Relaxed structures: I4/mmm Sr2TiO4(001) on Fd-3m MgAl2O4(100)

2 cells of Sr2TiO4(001) on 1 of MgAl2O4(100), with [110] along [011]; the film is strained by +3.9% and +3.9% in the plane and −2.2% along its normal. The learned potential PET-MAD placed the film on the substrate, for up to three pairs of terminations. DFT then relaxed up to 6 Å on each side of the interface, with the rest of the substrate held and the rest of the film rigid, and the same atoms of each slab alone.

The interface (18 Al, 9 Mg, 60 O, 12 Sr and 6 Ti atoms), relaxed in r2SCAN+rVV10:
105
Lattice="5.7005 0 0 0 5.7005 0 0 0 50.4" pbc="T T F"
O 1.285 3.203 6.998
O 4.088 4.568 7.547
Al 5.66 3.941 7.632
Mg 2.751 3.095 8.169
O 5.614 1.124 9.243
O 2.785 1.272 9.348
Al 4.183 5.614 9.281
O 0.094 4.374 9.373
Al 1.347 0.054 9.607
O 2.715 4.439 9.618
Mg 0.008 2.702 10.412
O 4.086 0.012 11.291
O 1.56 0.078 11.41
Al 2.87 1.448 11.435
O 4.125 2.849 11.535
Al 2.835 4.282 11.456
O 1.573 2.844 11.558
Mg 5.639 5.698 12.458
O 2.85 1.578 13.349
O 2.85 4.122 13.349
Al 1.425 2.85 13.457
Al 4.275 2.85 13.457
O 0 1.578 13.566
O 0 4.122 13.566
Mg 2.85 0 14.465
O 1.272 2.85 15.364
O 4.429 2.85 15.364
Al 0 1.425 15.473
Al 0 4.275 15.473
O 1.272 0 15.581
O 4.429 0 15.581
Mg 2.85 2.85 16.48
O 0 1.272 17.38
O 0 4.429 17.38
Al 1.425 0 17.488
Al 4.275 0 17.488
O 2.85 1.272 17.596
O 2.85 4.429 17.596
Mg 0 2.85 18.496
O 1.578 0 19.395
O 4.122 0 19.395
Al 2.85 1.425 19.504
Al 2.85 4.275 19.504
O 1.578 2.85 19.612
O 4.122 2.85 19.612
Mg 5.696 5.636 20.5
O 2.861 1.558 21.411
O 2.854 4.136 21.443
O 5.636 1.559 21.529
Al 1.433 2.828 21.5
Al 4.256 2.871 21.525
O 0.004 4.085 21.659
Mg 2.926 0.019 22.66
Al 5.646 1.328 23.323
O 1.29 2.702 23.318
O 4.461 2.78 23.567
Al 0.116 4.186 23.627
O 1.24 0.084 23.687
O 4.562 5.596 23.724
Mg 2.744 2.799 24.709
O 1.163 4.015 25.37
Al 1.358 0.041 25.59
O 2.604 1.204 25.719
O 0.537 0.34 27.136
O 3.89 3.301 27.361
Sr 3.85 0.184 27.467
Sr 0.817 2.928 27.459
O 2.312 1.68 29.117
O 2.233 4.58 29.112
Ti 3.727 3.006 29.169
Ti 0.868 0.149 29.288
O 5.118 1.682 29.303
O 5.206 4.558 29.353
Sr 3.668 0.18 30.966
Sr 0.939 3.044 30.965
O 1 0.323 31.153
O 3.565 3.214 31.151
O 3.716 0.252 33.397
O 0.866 3.102 33.397
Sr 0.866 0.256 33.583
Sr 3.716 3.106 33.583
Ti 3.717 0.255 35.345
O 2.289 1.679 35.344
O 5.141 1.679 35.344
Ti 0.866 3.105 35.345
O 2.29 4.529 35.344
O 5.14 4.529 35.344
Sr 0.867 0.255 37.106
Sr 3.717 3.105 37.106
O 3.716 0.254 37.293
O 0.865 3.104 37.293
O 0.772 0.209 39.55
O 3.622 3.059 39.55
Sr 3.786 0.29 39.724
Sr 0.936 3.141 39.724
Ti 0.962 0.286 41.513
O 2.254 1.644 41.502
O 5.133 1.706 41.503
Ti 3.813 3.136 41.513
O 5.104 4.494 41.502
O 2.283 4.556 41.503
Sr 3.851 0.323 43.215
Sr 1.001 3.173 43.215
O 0.732 0.186 43.403
O 3.582 3.036 43.403

The strained slab of I4/mmm Sr2TiO4(001) alone (24 O, 12 Sr and 6 Ti atoms), relaxed in r2SCAN+rVV10:
42
Lattice="5.7005 0 0 0 5.7005 0 0 0 30.24" pbc="T T F"
O 0.999 0.076 7.075
O 3.855 3.265 7.075
Sr 3.592 0.153 7.264
Sr 0.738 3.19 7.263
O 5.165 1.637 8.888
O 2.314 1.705 8.883
Ti 0.766 0.251 8.961
Ti 3.617 3.092 8.96
O 2.325 4.487 9.051
O 5.175 4.556 9.056
Sr 3.648 0.293 10.749
Sr 0.802 3.05 10.75
O 0.973 0.359 10.918
O 3.816 2.982 10.918
O 3.726 0.244 13.169
O 0.876 3.095 13.169
Sr 0.876 0.248 13.355
Sr 3.727 3.099 13.355
Ti 3.727 0.248 15.117
O 2.3 1.671 15.116
O 5.151 1.671 15.116
Ti 0.876 3.098 15.117
O 2.3 4.522 15.116
O 5.15 4.521 15.116
Sr 0.877 0.248 16.879
Sr 3.727 3.098 16.879
O 3.726 0.247 17.065
O 0.876 3.097 17.065
O 0.782 0.202 19.323
O 3.632 3.052 19.323
Sr 3.796 0.283 19.497
Sr 0.946 3.133 19.497
Ti 0.973 0.279 21.286
O 2.264 1.636 21.274
O 5.143 1.699 21.275
Ti 3.823 3.129 21.286
O 2.293 4.549 21.275
O 5.115 4.487 21.274
Sr 3.861 0.316 22.988
Sr 1.011 3.166 22.988
O 0.742 0.178 23.175
O 3.592 3.028 23.175
